Relaxed crystal structures

Tb5GeSi2 (I4/mcm), relaxed in r2SCAN:
{"group": "I4/mcm", "cell": {"a": 7.596, "c": 13.526}, "sites": [["Tb", "4c", 0, 0, 0], ["Tb", "16l", 0.1707, 0.6707, 0.1441], ["Ge", "4a", 0, 0, 0.25], ["Si", "8h", 0.3755, 0.8755, 0]]}

Tb5GeSi2 (Cmcm), relaxed in r2SCAN:
{"group": "Cmcm", "cell": {"a": 14.706, "b": 8.488, "c": 6.421}, "sites": [["Tb", "8e", 0.3322, 0, 0], ["Tb", "4c", 0, 0.2422, 0.25], ["Tb", "8g", 0.1219, 0.8789, 0.25], ["Ge", "4c", 0, 0.6071, 0.25], ["Si", "8g", 0.3032, 0.6972, 0.25]]}

Tb5GeSi2 (I4/mcm), no spin, relaxed in r2SCAN:
{"group": "I4/mcm", "cell": {"a": 7.591, "c": 13.548}, "sites": [["Tb", "4c", 0, 0, 0], ["Tb", "16l", 0.1717, 0.6717, 0.1444], ["Ge", "4a", 0, 0, 0.25], ["Si", "8h", 0.3759, 0.8759, 0]]}

La3Ge2Si2 (C2/m), relaxed in r2SCAN:
{"group": "C2/m", "cell": {"a": 11.233, "b": 4.251, "c": 8.435, "beta": 119.47}, "sites": [["La", "2a", 0, 0, 0], ["La", "4i", 0.1674, 0, 0.636], ["Ge", "4i", 0.4614, 0, 0.6954], ["Si", "4i", 0.3011, 0, 0.0725]]}

Ba2CuGeSi2 (Fmmm), relaxed in r2SCAN:
{"group": "Fmmm", "cell": {"a": 8.423, "b": 10.049, "c": 14.591}, "sites": [["Ba", "8f", 0.25, 0.25, 0.25], ["Ba", "8h", 0, 0.2428, 0], ["Cu", "8i", 0, 0, 0.3382], ["Ge", "8i", 0, 0, 0.1671], ["Si", "16n", 0.2447, 0, 0.418]]}

Ba2ZnGeSi2 (Fmmm), relaxed in r2SCAN:
{"group": "Fmmm", "cell": {"a": 8.456, "b": 10.216, "c": 14.614}, "sites": [["Ba", "8f", 0.25, 0.25, 0.25], ["Ba", "8h", 0, 0.241, 0], ["Zn", "8i", 0, 0, 0.338], ["Ge", "8i", 0, 0, 0.1669], ["Si", "16n", 0.2471, 0, 0.4185]]}

SnGe2Si (I-42d), relaxed in r2SCAN:
{"group": "I-42d", "cell": {"a": 5.837, "c": 11.575}, "sites": [["Sn", "4a", 0, 0, 0], ["Ge", "8d", 0.2837, 0.25, 0.125], ["Si", "4b", 0, 0, 0.5]]}

TiGeSi (Cmcm), relaxed in r2SCAN:
{"group": "Cmcm", "cell": {"a": 3.575, "b": 14.085, "c": 3.608}, "sites": [["Ti", "4c", 0, 0.1088, 0.25], ["Ge", "4c", 0, 0.4366, 0.25], ["Si", "4c", 0, 0.7499, 0.25]]}

TiGeSi (Cmcm), relaxed in r2SCAN:
{"group": "Cmcm", "cell": {"a": 3.605, "b": 13.893, "c": 3.634}, "sites": [["Ti", "4c", 0, 0.1009, 0.25], ["Si", "4c", 0, 0.4449, 0.25], ["Ge", "4c", 0, 0.7499, 0.25]]}

La3Ge2Si2 (Immm), relaxed in r2SCAN:
{"group": "Immm", "cell": {"a": 4.619, "b": 4.072, "c": 18.405}, "sites": [["La", "2b", 0, 0.5, 0.5], ["La", "4i", 0, 0, 0.3201], ["Ge", "4i", 0, 0, 0.1457], ["Si", "4j", 0.5, 0, 0.564]]}
